Relaxed structures: Pm-3m TiIr3(100) on Fm-3m Ag(100)

5 cells of TiIr3(100) on 9 of Ag(100), with [02-1] along [011]; the film is strained by +0.8% and +0.8% in the plane and −0.7% along its normal. The learned potential PET-MAD placed the film on the substrate, for up to three pairs of terminations. DFT then relaxed up to 6 Å on each side of the interface, with the rest of the substrate held and the rest of the film rigid, and the same atoms of each slab alone.

The interface (54 Ag, 45 Ir and 15 Ti atoms), relaxed in r2SCAN+rVV10:
114
Lattice="8.6606 0 0 0 8.6606 0 0 0 35.84" pbc="T T F"
Ag 1.441 1.445 6.954
Ag 4.328 1.445 6.954
Ag 7.215 1.445 6.954
Ag 1.441 4.332 6.954
Ag 4.328 4.332 6.954
Ag 7.215 4.332 6.954
Ag 1.441 7.219 6.954
Ag 4.328 7.219 6.954
Ag 7.215 7.219 6.954
Ag 2.885 0 8.961
Ag 5.772 0 8.961
Ag 8.659 0 8.961
Ag 2.885 2.887 8.961
Ag 5.772 2.887 8.961
Ag 8.659 2.887 8.961
Ag 2.885 5.774 8.961
Ag 5.772 5.774 8.961
Ag 8.659 5.774 8.961
Ag 1.444 1.445 11.007
Ag 4.331 1.445 11.007
Ag 7.218 1.445 11.007
Ag 1.444 4.332 11.007
Ag 4.331 4.332 11.007
Ag 7.218 4.332 11.007
Ag 1.444 7.219 11.007
Ag 4.331 7.219 11.007
Ag 7.218 7.219 11.007
Ag 5.808 0.025 13.001
Ag 0.032 2.861 13.016
Ag 8.632 5.806 13.015
Ag 2.853 8.64 13.002
Ag 0.001 0.003 13.135
Ag 2.955 2.853 13.08
Ag 5.821 2.951 13.091
Ag 2.843 5.714 13.089
Ag 5.709 5.811 13.081
Ag 4.518 1.403 14.991
Ag 1.422 4.158 15.014
Ag 7.245 4.51 15.015
Ag 4.146 7.262 14.989
Ag 1.647 1.256 15.198
Ag 7.435 1.652 15.219
Ag 1.23 7.017 15.219
Ag 7.018 7.413 15.197
Ag 4.332 4.332 15.41
Ag 0.003 0.006 17.284
Ag 5.901 0.615 17.297
Ag 3.477 2.227 17.303
Ag 0.645 2.808 17.322
Ag 6.433 3.408 17.337
Ag 2.231 5.263 17.337
Ag 8.021 5.864 17.322
Ag 5.189 6.437 17.299
Ag 2.767 8.053 17.297
Ir 4.333 0.008 19.442
Ir 7.752 1.743 19.389
Ir 0.914 6.931 19.389
Ir 2.564 3.498 19.47
Ir 6.103 5.176 19.47
Ti 1.727 0.91 19.559
Ti 5.168 2.583 19.634
Ti 0.004 4.337 19.619
Ti 3.499 6.091 19.633
Ti 6.941 7.763 19.559
Ir 0.003 0.006 21.289
Ir 6.07 0.861 21.327
Ir 3.455 1.734 21.332
Ir 0.856 2.596 21.331
Ir 6.933 3.454 21.346
Ir 4.334 4.337 21.326
Ir 1.735 5.22 21.346
Ir 7.812 6.077 21.331
Ir 5.212 6.94 21.331
Ir 2.597 7.812 21.326
Ir 4.334 0.007 23.267
Ti 1.732 0.871 23.297
Ir 7.802 1.729 23.265
Ti 5.199 2.601 23.298
Ir 2.596 3.472 23.266
Ti 0.003 4.337 23.299
Ir 6.071 5.202 23.266
Ti 3.468 6.073 23.298
Ir 0.866 6.945 23.265
Ti 6.935 7.803 23.297
Ir 0.002 0.006 25.153
Ir 6.067 0.873 25.154
Ir 3.466 1.738 25.153
Ir 0.87 2.605 25.154
Ir 6.931 3.471 25.153
Ir 4.335 4.337 25.154
Ir 1.734 5.203 25.153
Ir 7.799 6.069 25.154
Ir 5.198 6.935 25.153
Ir 2.602 7.801 25.154
Ir 4.333 0.005 27.089
Ti 1.737 0.875 27.074
Ir 7.798 1.737 27.089
Ti 5.201 2.607 27.074
Ir 2.601 3.469 27.089
Ti 0.004 4.34 27.074
Ir 6.066 5.202 27.089
Ti 3.469 6.072 27.074
Ir 0.869 6.934 27.089
Ti 6.933 7.804 27.074
Ir 0.008 0.007 28.874
Ir 6.068 0.871 28.874
Ir 3.472 1.739 28.874
Ir 0.872 2.603 28.874
Ir 6.936 3.471 28.874
Ir 4.336 4.335 28.874
Ir 1.74 5.203 28.874
Ir 7.8 6.067 28.874
Ir 5.204 6.935 28.874
Ir 2.604 7.799 28.874

The strained slab of Pm-3m TiIr3(100) alone (45 Ir and 15 Ti atoms), relaxed in r2SCAN+rVV10:
60
Lattice="8.6606 0 0 0 8.6606 0 0 0 23.04" pbc="T T F"
Ir 4.334 0.01 6.858
Ti 1.735 0.879 6.947
Ir 7.798 1.742 6.858
Ti 5.199 2.611 6.947
Ir 2.602 3.474 6.858
Ti 0.003 4.343 6.947
Ir 6.066 5.206 6.858
Ti 3.467 6.075 6.947
Ir 0.87 6.938 6.858
Ti 6.931 7.807 6.947
Ir 0.003 0.011 8.693
Ir 6.066 0.877 8.693
Ir 3.468 1.743 8.693
Ir 0.87 2.609 8.693
Ir 6.932 3.475 8.693
Ir 4.334 4.341 8.693
Ir 1.736 5.207 8.693
Ir 7.798 6.074 8.693
Ir 5.2 6.939 8.693
Ir 2.602 7.806 8.693
Ir 4.334 0.011 10.627
Ir 7.798 1.743 10.627
Ir 2.602 3.475 10.627
Ir 6.066 5.207 10.627
Ir 0.87 6.94 10.627
Ti 1.735 0.878 10.66
Ti 5.2 2.61 10.66
Ti 0.003 4.342 10.66
Ti 3.467 6.074 10.66
Ti 6.932 7.806 10.66
Ir 0.002 0.011 12.513
Ir 6.067 0.877 12.513
Ir 3.466 1.743 12.513
Ir 0.87 2.609 12.513
Ir 6.931 3.475 12.513
Ir 4.335 4.341 12.513
Ir 1.734 5.207 12.513
Ir 7.799 6.073 12.513
Ir 5.199 6.939 12.513
Ir 2.602 7.806 12.513
Ir 4.333 0.01 14.448
Ti 1.737 0.879 14.434
Ir 7.798 1.742 14.448
Ti 5.201 2.612 14.434
Ir 2.601 3.474 14.448
Ti 0.005 4.344 14.434
Ir 6.066 5.206 14.448
Ti 3.469 6.076 14.434
Ir 0.869 6.938 14.448
Ti 6.933 7.808 14.434
Ir 0.008 0.011 16.233
Ir 6.068 0.875 16.233
Ir 3.472 1.743 16.233
Ir 0.872 2.607 16.233
Ir 6.937 3.475 16.233
Ir 4.336 4.339 16.233
Ir 1.74 5.207 16.233
Ir 7.8 6.071 16.233
Ir 5.205 6.939 16.233
Ir 2.604 7.803 16.233

The interface (54 Ag, 45 Ir and 15 Ti atoms), relaxed in r2SCAN+rVV10:
114
Lattice="8.6606 0 0 0 8.6606 0 0 0 35.84" pbc="T T F"
Ag 1.441 1.445 6.946
Ag 4.328 1.445 6.946
Ag 7.215 1.445 6.946
Ag 1.441 4.332 6.946
Ag 4.328 4.332 6.946
Ag 7.215 4.332 6.946
Ag 1.441 7.219 6.946
Ag 4.328 7.219 6.946
Ag 7.215 7.219 6.946
Ag 2.885 0 8.954
Ag 5.772 0 8.954
Ag 8.659 0 8.954
Ag 2.885 2.887 8.954
Ag 5.772 2.887 8.954
Ag 8.659 2.887 8.954
Ag 2.885 5.774 8.954
Ag 5.772 5.774 8.954
Ag 8.659 5.774 8.954
Ag 1.444 1.445 11
Ag 4.331 1.445 11
Ag 7.218 1.445 11
Ag 1.444 4.332 11
Ag 4.331 4.332 11
Ag 7.218 4.332 11
Ag 1.444 7.219 11
Ag 4.331 7.219 11
Ag 7.218 7.219 11
Ag 5.755 0.037 13.001
Ag 2.923 2.907 12.998
Ag 8.633 2.866 13.001
Ag 5.795 5.748 12.998
Ag 2.826 0.046 13.065
Ag 5.778 2.893 13.114
Ag 0.064 5.73 13.073
Ag 2.933 5.837 13.07
Ag 8.617 8.597 13.069
Ag 1.273 1.471 14.975
Ag 1.631 4.291 14.976
Ag 7.178 7.045 14.978
Ag 4.358 7.404 14.975
Ag 7.029 1.255 15.184
Ag 4.144 1.649 15.186
Ag 7.423 4.138 15.187
Ag 4.541 4.535 15.189
Ag 1.448 7.211 15.336
Ag 5.189 0.091 17.251
Ag 2.365 0.645 17.256
Ag 8.587 2.283 17.256
Ag 5.788 2.891 17.26
Ag 2.99 3.496 17.256
Ag 0.558 5.126 17.262
Ag 6.405 5.687 17.263
Ag 3.559 6.315 17.265
Ag 8.04 8.125 17.253
Ir 6.685 1.155 19.396
Ir 4.051 1.996 19.397
Ir 7.525 3.787 19.397
Ir 4.894 4.628 19.398
Ir 0.616 0.315 19.472
Ir 1.459 2.892 19.455
Ir 2.3 5.47 19.473
Ir 8.367 6.381 19.472
Ir 5.788 7.223 19.454
Ir 3.212 8.065 19.473
Ir 5.789 2.892 21.226
Ti 4.927 0.304 21.263
Ir 2.34 1.167 21.276
Ti 8.377 2.03 21.263
Ti 3.2 3.754 21.262
Ir 0.576 4.617 21.276
Ti 6.651 5.481 21.262
Ir 4.064 6.34 21.276
Ti 1.459 7.223 21.267
Ir 7.514 8.104 21.275
Ir 0.592 0.296 23.191
Ir 6.652 1.167 23.19
Ir 4.064 2.029 23.19
Ir 1.458 2.892 23.191
Ir 7.513 3.755 23.19
Ir 4.926 4.617 23.189
Ir 2.324 5.488 23.191
Ir 8.384 6.357 23.191
Ir 5.788 7.222 23.191
Ir 3.193 8.088 23.192
Ti 4.921 0.296 25.031
Ti 8.385 2.028 25.031
Ti 3.189 3.76 25.031
Ti 6.653 5.492 25.031
Ti 1.457 7.224 25.031
Ir 2.325 1.159 25.095
Ir 5.789 2.891 25.095
Ir 0.593 4.623 25.095
Ir 4.057 6.355 25.095
Ir 7.522 8.087 25.095
Ir 0.596 0.292 27.009
Ir 6.656 1.159 27.007
Ir 4.06 2.024 27.009
Ir 1.46 2.891 27.007
Ir 7.525 3.756 27.009
Ir 4.924 4.623 27.007
Ir 2.328 5.488 27.009
Ir 8.389 6.355 27.007
Ir 5.793 7.221 27.009
Ir 3.192 8.087 27.007
Ti 4.925 0.297 28.78
Ti 8.389 2.029 28.78
Ti 3.193 3.761 28.78
Ti 6.657 5.493 28.78
Ti 1.461 7.226 28.78
Ir 2.329 1.157 28.886
Ir 5.793 2.889 28.886
Ir 0.597 4.621 28.886
Ir 4.061 6.353 28.886
Ir 7.525 8.085 28.886

The strained slab of Pm-3m TiIr3(100) alone (45 Ir and 15 Ti atoms), relaxed in r2SCAN+rVV10:
60
Lattice="8.6606 0 0 0 8.6606 0 0 0 23.04" pbc="T T F"
Ir 0.591 0.296 6.813
Ir 6.653 1.161 6.813
Ir 4.055 2.029 6.813
Ir 1.456 2.894 6.813
Ir 7.519 3.761 6.813
Ir 4.921 4.626 6.813
Ir 2.323 5.493 6.813
Ir 8.385 6.358 6.813
Ir 5.787 7.225 6.813
Ir 3.189 8.09 6.813
Ti 4.92 0.297 8.598
Ir 2.323 1.162 8.61
Ti 8.385 2.029 8.598
Ir 5.787 2.894 8.61
Ti 3.188 3.761 8.598
Ir 0.591 4.626 8.61
Ti 6.653 5.493 8.598
Ir 4.055 6.358 8.61
Ti 1.456 7.225 8.598
Ir 7.519 8.09 8.61
Ir 0.59 0.296 10.542
Ir 6.653 1.162 10.542
Ir 4.054 2.028 10.542
Ir 1.456 2.894 10.542
Ir 7.519 3.76 10.542
Ir 4.921 4.626 10.542
Ir 2.322 5.492 10.542
Ir 8.385 6.358 10.542
Ir 5.787 7.225 10.542
Ir 3.189 8.09 10.542
Ti 4.918 0.298 12.378
Ir 2.323 1.161 12.442
Ti 8.383 2.03 12.378
Ir 5.787 2.893 12.442
Ti 3.186 3.763 12.378
Ir 0.591 4.625 12.442
Ti 6.651 5.495 12.378
Ir 4.055 6.358 12.442
Ti 1.454 7.227 12.378
Ir 7.519 8.09 12.442
Ir 0.594 0.294 14.356
Ir 6.654 1.161 14.354
Ir 4.058 2.027 14.356
Ir 1.458 2.893 14.354
Ir 7.522 3.759 14.356
Ir 4.922 4.625 14.354
Ir 2.326 5.491 14.356
Ir 8.386 6.357 14.354
Ir 5.79 7.223 14.356
Ir 3.19 8.09 14.354
Ti 4.923 0.299 16.128
Ti 8.387 2.031 16.128
Ti 3.191 3.764 16.128
Ti 6.655 5.496 16.128
Ti 1.459 7.228 16.128
Ir 2.327 1.159 16.233
Ir 5.791 2.891 16.233
Ir 0.595 4.623 16.233
Ir 4.059 6.356 16.233
Ir 7.523 8.088 16.233
